Relaxed crystal structures

Mn4FeGe3 (P-6c2), relaxed in r2SCAN:
{"group": "P-6c2", "cell": {"a": 7.197, "c": 4.943}, "sites": [["Mn", "2c", "1/3", "2/3", 0], ["Fe", "2e", "2/3", "1/3", 0], ["Mn", "6k", 0.2418, -0.0001, 0.25], ["Ge", "6k", 0.6052, 0.0002, 0.25]]}
